Relaxed structures: P63/mmc Co(0001) on P63mc GaN(0001)B

7 cells of Co(0001) on 4 of GaN(0001)B, with [1-540] along [11-20]; the film is strained by −2.5% and −2.5% in the plane and +2.7% along its normal. The learned potential PET-MAD placed the film on the substrate, for up to three pairs of terminations. DFT then relaxed up to 6 Å on each side of the interface, with the rest of the substrate held and the rest of the film rigid, and the same atoms of each slab alone.

The interface (Co42Ga36N36), relaxed in r2SCAN+rVV10:
114
Lattice="6.3647 0 0 3.1824 5.512 0 0 0 48" pbc="T T F"
N 3.184 5.51 6.747
Ga 1.424 0.818 7.848
Ga 4.944 0.817 7.848
Ga 3.183 3.868 7.845
N 3.182 1.832 8.274
Ga 6.364 3.672 8.446
N 6.365 1.86 8.727
N 4.795 4.577 8.726
N 7.934 4.577 8.726
Ga 3.182 1.835 10.419
Ga 6.365 1.818 10.653
Ga 4.758 4.6 10.653
Ga 7.971 4.6 10.652
N 1.62 0.933 11.215
N 4.744 0.933 11.214
N 3.182 3.638 11.214
N 6.364 3.672 11.255
Ga 1.591 0.919 13.178
Ga 4.774 0.919 13.178
Ga 3.182 3.675 13.178
Ga 6.365 3.675 13.178
N 3.182 1.837 13.817
N 6.365 1.837 13.817
N 4.774 4.593 13.817
N 7.956 4.593 13.817
Ga 3.182 1.837 15.769
Ga 6.365 1.837 15.769
Ga 4.774 4.593 15.769
Ga 7.956 4.593 15.769
N 1.591 0.919 16.408
N 4.774 0.919 16.408
N 3.182 3.675 16.408
N 6.365 3.675 16.408
Ga 1.591 0.919 18.361
Ga 4.774 0.919 18.361
Ga 3.182 3.675 18.361
Ga 6.365 3.675 18.361
N 3.182 1.837 19
N 6.365 1.837 19
N 4.774 4.593 19
N 7.956 4.593 19
Ga 3.182 1.837 20.952
Ga 6.365 1.837 20.952
Ga 4.774 4.593 20.952
Ga 7.956 4.593 20.952
N 1.591 0.919 21.591
N 4.774 0.919 21.591
N 3.182 3.675 21.591
N 6.365 3.675 21.591
Ga 1.591 0.919 23.543
Ga 4.774 0.919 23.543
Ga 3.182 3.675 23.543
Ga 6.365 3.675 23.543
N 3.182 1.837 24.182
N 6.365 1.837 24.182
N 4.774 4.593 24.182
N 7.956 4.593 24.182
Ga 3.174 1.837 26.142
Ga 6.341 1.845 26.133
Ga 4.765 4.6 26.118
Ga 7.941 4.601 26.111
N 1.564 0.918 26.71
N 3.165 3.696 26.733
N 4.768 0.904 26.771
N 6.358 3.69 26.784
Ga 1.527 0.963 28.639
Ga 4.699 0.873 28.745
Ga 3.135 3.715 28.676
Ga 6.37 3.765 28.749
N 3.117 1.88 29.112
N 6.321 1.881 29.31
N 4.696 4.656 29.38
Co 6.992 5.031 30.908
Co 5.569 1.115 31.124
Co 3.227 1.88 31.076
Co 7.319 2.636 31.072
Co 5.049 3.499 31.127
Co 1.452 0.258 31.197
Co 2.778 4.253 31.166
Co 4.152 0.83 33.036
Co 0.068 0.055 33.112
Co 1.891 1.64 33.081
Co 5.986 2.412 33.084
Co 3.716 3.185 33.081
Co 7.787 3.989 33.056
Co 5.553 4.774 33.068
Co 1.426 0.323 35.144
Co 3.244 1.894 35.149
Co 5.511 1.114 35.152
Co 7.333 2.688 35.155
Co 5.06 3.478 35.15
Co 2.785 4.256 35.154
Co 6.883 5.051 35.162
Co 0.059 0.062 37.145
Co 4.151 0.85 37.145
Co 1.877 1.637 37.145
Co 5.969 2.425 37.145
Co 3.696 3.212 37.145
Co 7.788 3.999 37.145
Co 5.514 4.787 37.145
Co 1.423 0.325 39.2
Co 5.515 1.112 39.2
Co 3.241 1.9 39.2
Co 7.333 2.687 39.2
Co 5.06 3.474 39.2
Co 2.787 4.262 39.2
Co 6.878 5.049 39.2
Co 0.059 0.062 41.256
Co 4.151 0.85 41.256
Co 1.877 1.637 41.256
Co 5.969 2.425 41.256
Co 3.696 3.212 41.256
Co 7.788 3.999 41.256
Co 5.514 4.787 41.256

The strained slab of P63/mmc Co(0001) alone (Co42), relaxed in r2SCAN+rVV10:
42
Lattice="6.3647 0 0 3.1824 5.512 0 0 0 24" pbc="T T F"
Co 1.413 0.322 6.979
Co 5.505 1.109 6.979
Co 3.232 1.897 6.979
Co 7.324 2.684 6.979
Co 5.05 3.471 6.979
Co 2.777 4.259 6.979
Co 6.869 5.046 6.979
Co 0.052 0.056 8.938
Co 4.143 0.844 8.938
Co 1.87 1.631 8.938
Co 5.962 2.419 8.938
Co 3.689 3.206 8.938
Co 7.78 3.994 8.938
Co 5.507 4.781 8.938
Co 1.408 0.326 11.027
Co 5.5 1.113 11.027
Co 3.227 1.901 11.027
Co 7.318 2.688 11.027
Co 5.045 3.475 11.027
Co 2.772 4.263 11.027
Co 6.864 5.05 11.027
Co 0.045 0.062 13.028
Co 4.136 0.85 13.028
Co 1.863 1.637 13.028
Co 5.955 2.425 13.028
Co 3.682 3.212 13.028
Co 7.773 4 13.028
Co 5.5 4.787 13.028
Co 1.409 0.325 15.083
Co 5.5 1.112 15.083
Co 3.227 1.9 15.083
Co 7.319 2.687 15.083
Co 5.046 3.475 15.083
Co 2.772 4.262 15.083
Co 6.864 5.05 15.083
Co 0.045 0.062 17.139
Co 4.136 0.85 17.139
Co 1.863 1.637 17.139
Co 5.955 2.425 17.139
Co 3.682 3.212 17.139
Co 7.773 4 17.139
Co 5.5 4.787 17.139

The interface (Co42Ga36N36), relaxed in r2SCAN+rVV10:
114
Lattice="6.3647 0 0 3.1824 5.512 0 0 0 48" pbc="T T F"
Ga 3.228 1.865 6.86
Ga 6.317 1.863 6.862
Ga 4.772 4.534 6.861
N 1.591 0.916 7.137
N 4.772 0.914 7.157
N 3.172 3.68 7.154
N 6.371 3.676 7.155
Ga 4.773 0.88 9.088
Ga 3.151 3.691 9.088
Ga 6.397 3.692 9.088
Ga 1.591 0.917 9.211
N 3.186 1.838 9.757
N 6.36 1.838 9.756
N 4.773 4.587 9.756
N 7.956 4.591 9.78
Ga 3.182 1.837 11.71
Ga 6.365 1.837 11.71
Ga 4.774 4.593 11.71
Ga 7.956 4.593 11.71
N 1.591 0.919 12.349
N 4.774 0.919 12.349
N 3.182 3.675 12.349
N 6.365 3.675 12.349
Ga 1.591 0.919 14.302
Ga 4.774 0.919 14.302
Ga 3.182 3.675 14.302
Ga 6.365 3.675 14.302
N 3.182 1.837 14.941
N 6.365 1.837 14.941
N 4.774 4.593 14.941
N 7.956 4.593 14.941
Ga 3.182 1.837 16.893
Ga 6.365 1.837 16.893
Ga 4.774 4.593 16.893
Ga 7.956 4.593 16.893
N 1.591 0.919 17.532
N 4.774 0.919 17.532
N 3.182 3.675 17.532
N 6.365 3.675 17.532
Ga 1.591 0.919 19.485
Ga 4.774 0.919 19.485
Ga 3.182 3.675 19.485
Ga 6.365 3.675 19.485
N 3.182 1.837 20.123
N 6.365 1.837 20.123
N 4.774 4.593 20.123
N 7.956 4.593 20.123
Ga 3.182 1.837 22.076
Ga 6.365 1.837 22.076
Ga 4.774 4.593 22.076
Ga 7.956 4.593 22.076
N 1.591 0.919 22.715
N 4.774 0.919 22.715
N 3.182 3.675 22.715
N 6.365 3.675 22.715
Ga 6.365 3.676 24.628
Ga 1.612 0.93 24.684
Ga 4.754 0.932 24.684
Ga 3.182 3.652 24.685
N 6.366 1.847 25.252
N 4.78 4.589 25.252
N 7.948 4.592 25.252
N 3.182 1.838 25.432
Ga 6.366 1.938 27.183
Ga 4.857 4.544 27.184
Ga 7.868 4.549 27.183
Ga 3.181 1.839 27.516
N 1.496 0.859 27.896
N 4.871 0.872 27.895
N 6.364 3.677 27.903
N 3.175 3.788 27.895
Ga 6.362 0.002 28.973
Co 1.362 0.305 30.949
Co 5.384 1.065 30.933
Co 7.233 2.639 30.869
Co 4.977 3.429 30.876
Co 2.711 4.17 30.942
Co 6.789 4.984 30.87
Co 3.15 1.847 30.965
Co 5.881 2.376 32.847
Co 7.696 3.939 32.849
Co 6.336 0.008 32.887
Co 4.055 0.782 32.883
Co 1.786 1.598 32.888
Co 3.626 3.154 32.887
Co 5.436 4.729 32.853
Co 5.422 1.065 34.949
Co 2.69 4.21 34.95
Co 1.331 0.272 34.951
Co 3.148 1.848 34.965
Co 7.237 2.636 34.953
Co 4.966 3.426 34.954
Co 6.787 4.997 34.954
Co 6.332 0.01 36.947
Co 4.059 0.798 36.947
Co 1.786 1.585 36.947
Co 5.877 2.373 36.947
Co 3.604 3.16 36.947
Co 7.696 3.948 36.947
Co 5.423 4.735 36.947
Co 1.331 0.273 39.002
Co 5.423 1.06 39.002
Co 3.15 1.848 39.002
Co 7.241 2.635 39.002
Co 4.968 3.423 39.002
Co 2.695 4.21 39.002
Co 6.787 4.997 39.002
Co 6.332 0.01 41.058
Co 4.059 0.798 41.058
Co 1.786 1.585 41.058
Co 5.877 2.373 41.058
Co 3.604 3.16 41.058
Co 7.696 3.948 41.058
Co 5.423 4.735 41.058
